Relaxed crystal structures

DySe2 (P4/nmm), relaxed in r2SCAN:
{"group": "P4/nmm", "origin": 2, "cell": {"a": 4.055, "c": 8.29}, "sites": [["Dy", "2c", 0.25, 0.25, 0.2733], ["Se", "2a", 0.75, 0.25, 0], ["Se", "2c", 0.25, 0.25, 0.6304]]}

DyOBr (P4/nmm), relaxed in r2SCAN:
{"group": "P4/nmm", "origin": 2, "cell": {"a": 3.825, "c": 8.588}, "sites": [["Dy", "2c", 0.25, 0.25, 0.1317], ["O", "2a", 0.75, 0.25, 0], ["Br", "2c", 0.25, 0.25, 0.6767]]}

DySF (P4/nmm), relaxed in r2SCAN:
{"group": "P4/nmm", "origin": 2, "cell": {"a": 3.765, "c": 6.792}, "sites": [["Dy", "2c", 0.25, 0.25, 0.2262], ["F", "2a", 0.75, 0.25, 0], ["S", "2c", 0.25, 0.25, 0.6455]]}

DySbTe (P4/nmm), relaxed in r2SCAN:
{"group": "P4/nmm", "origin": 2, "cell": {"a": 4.255, "c": 9.297}, "sites": [["Dy", "2c", 0.25, 0.25, 0.2765], ["Sb", "2a", 0.75, 0.25, 0], ["Te", "2c", 0.25, 0.25, 0.6233]]}

DyAsTe (P4/nmm), relaxed in r2SCAN:
{"group": "P4/nmm", "origin": 2, "cell": {"a": 4.059, "c": 9.101}, "sites": [["Dy", "2c", 0.25, 0.25, 0.2517], ["As", "2a", 0.75, 0.25, 0], ["Te", "2c", 0.25, 0.25, 0.6279]]}

DyHCl (P4/nmm), relaxed in r2SCAN:
{"group": "P4/nmm", "origin": 2, "cell": {"a": 3.473, "c": 8.547}, "sites": [["Dy", "2c", 0.25, 0.25, 0.1619], ["H", "2a", 0.75, 0.25, 0], ["Cl", "2c", 0.25, 0.25, 0.6641]]}

DyOCl (R-3m), relaxed in r2SCAN:
{"group": "R-3m", "cell": {"a": 3.789, "c": 28.73}, "sites": [["Dy", "6c", 0, 0, 0.2161], ["O", "6c", 0, 0, 0.1374], ["Cl", "6c", 0, 0, 0.3904]]}
